Relaxed surfaces of Pd2Cu10AgAu11 (P4/mmm)

Miller indices refer to the conventional cell with roughly a = 5.7 Å, c = 21.6 Å. A slab's termination, or an adsorbate's site, needn't be the most stable one. Unless it was free, the lattice is the bulk crystal's, which may come from another functional.

A (001) slab (2 Ag, 22 Au, 20 Cu and 4 Pd atoms), relaxed in r2SCAN with the first 24 atoms held:
48
Lattice="5.7532 0 0 0 5.7532 0 0 0 33.7505" pbc="T T F"
Cu 1.436 1.436 12.167
Cu 4.317 1.436 12.167
Cu 1.436 4.317 12.167
Cu 4.317 4.317 12.167
Ag 0 0 13.925
Au 2.877 0 13.873
Au 0 2.877 13.873
Au 2.877 2.877 13.874
Au 1.439 1.439 16.033
Au 4.314 1.439 16.033
Au 1.439 4.314 16.033
Au 4.314 4.314 16.033
Cu 0 0 17.764
Cu 2.877 0 17.772
Cu 0 2.877 17.772
Cu 2.877 2.877 17.782
Au 1.437 1.437 19.533
Au 4.316 1.437 19.533
Au 1.437 4.316 19.533
Au 4.316 4.316 19.533
Cu 0 0 21.292
Cu 2.877 0 21.292
Cu 0 2.877 21.292
Cu 2.877 2.877 21.292
Ag 0 0 7.145
Au 2.877 0 7.281
Au 0 2.877 7.281
Au 2.877 2.877 7.271
Cu 1.423 1.423 8.94
Cu 4.33 1.423 8.94
Cu 1.423 4.33 8.94
Cu 4.33 4.33 8.94
Pd 0 0 10.579
Pd 2.877 0 10.574
Pd 0 2.877 10.574
Pd 2.877 2.877 10.559
Au 1.438 1.438 23.048
Au 4.315 1.438 23.048
Au 1.438 4.315 23.048
Au 4.315 4.315 23.048
Cu 0 0 24.822
Cu 2.877 0 24.822
Cu 0 2.877 24.822
Cu 2.877 2.877 24.822
Au 1.439 1.439 26.519
Au 4.315 1.439 26.519
Au 1.439 4.315 26.519
Au 4.315 4.315 26.519
